Relaxed surfaces of CoH5Be2 (I4)

Miller indices refer to the conventional cell with roughly a = 4.0 Å, c = 5.2 Å. A slab's termination, or an adsorbate's site, needn't be the most stable one. Unless it was free, the lattice is the bulk crystal's, which may come from another functional.

A (103) slab (12 Be, 6 Co and 30 H atoms), relaxed in r2SCAN with the first 22 atoms held:
48
Lattice="4.0376 0 0 2.0188 6.6849 0 0 0 25.2808" pbc="T T F"
Be 4.038 4.802 10.428
H 0.671 1.165 10.525
H 5.385 6.578 11.119
Be 2.019 2.973 11.283
H 4.038 3.043 11.434
H 3.336 5.993 11.392
Co 2.019 5.446 11.806
H 4.739 4.777 11.96
Be 4.038 1.144 12.138
H 2.69 4.192 12.234
H 1.348 2.921 12.828
Be 4.038 6 12.992
H 3.336 2.335 13.101
H 2.019 6.07 13.143
Co 2.019 1.788 13.515
H 0.702 1.119 13.67
Be 2.019 4.171 13.847
H 2.69 0.534 13.943
H 3.366 5.947 14.537
Be 4.038 2.342 14.702
H 5.355 5.362 14.811
H 2.019 2.412 14.852
H 2.571 6.079 6.853
H 4.272 4.721 7.394
H 2.175 0.312 7.638
Be 5.375 5.978 7.731
H 2.366 2.921 7.78
Co 3.355 5.79 8.137
Be 3.486 3.659 8.375
H 4.502 2.417 8.609
H 2.295 4.874 8.618
Be 1.954 2.421 9.079
H 4.113 6.048 9.436
H 2.879 1.464 9.798
Be 2.337 6.572 9.867
Co 4.03 2.43 10.077
H 4.088 3.855 14.008
Co 4.044 4.719 15.218
H 2.935 3.924 15.814
H 0.166 0.202 16.157
Be 1.968 5.07 16.163
H 4.794 3.92 16.28
H 2.056 0.908 16.869
Co 3.168 6.416 17.222
Be 3.177 0.052 17.518
H 2.31 5.254 17.71
H 0.406 0.61 18.239
H 4.12 5.969 18.322

A (001) slab (16 Be, 8 Co and 40 H atoms), relaxed in r2SCAN with the first 26 atoms held:
64
Lattice="5.71 0 0 0 5.71 0 0 0 25.3397" pbc="T T F"
H 4.304 0.457 11.217
H 0.457 1.406 11.217
H 2.398 1.449 11.217
H 4.261 2.398 11.217
H 1.449 3.312 11.217
H 3.312 4.261 11.217
H 5.253 4.304 11.217
H 1.406 5.253 11.217
Co 0 0 11.36
Co 2.855 2.855 11.36
Be 1.428 1.428 12.67
Be 4.283 1.428 12.67
Be 1.428 4.283 12.67
Be 4.283 4.283 12.67
H 0 0 12.836
H 2.855 2.855 12.836
H 1.449 0.457 14.047
H 3.312 1.406 14.047
H 5.253 1.449 14.047
H 1.406 2.398 14.047
H 4.304 3.312 14.047
H 0.457 4.261 14.047
H 2.398 4.304 14.047
H 4.261 5.253 14.047
Co 2.855 0 14.19
Co 0 2.855 14.19
H 1.807 2.869 6.393
H 1.048 5.696 6.393
Be 1.428 1.428 7.111
Be 1.428 4.283 7.063
H 5.586 3.928 7.41
H 2.979 4.637 7.41
H 2.811 1.2 7.665
H 0.044 1.655 7.665
Be 4.283 4.283 8.331
Co 0.08 2.893 8.595
Co 2.775 5.672 8.595
H 4.286 0.193 8.67
H 4.279 2.662 8.67
H 1.293 0.004 8.828
H 1.562 2.851 8.828
H 5.567 4.043 9.571
H 2.998 4.522 9.571
Be 1.428 1.428 9.8
Be 4.283 1.428 9.817
Be 1.428 4.283 9.818
Be 4.283 1.428 15.281
Be 4.283 4.283 15.292
Be 1.428 4.283 15.409
H 0.046 1.216 15.863
H 2.809 1.639 15.863
H 1.487 3.055 16.56
H 1.368 5.51 16.56
H 4.481 2.876 16.696
H 4.085 5.689 16.696
Co 5.581 0.07 16.918
Be 1.428 1.428 16.873
Co 2.984 2.785 16.918
Be 4.283 4.283 17.512
Be 4.283 1.428 17.684
H 2.913 3.942 17.98
H 5.652 4.623 17.98
H 0.109 1.135 18.061
H 2.746 1.72 18.061
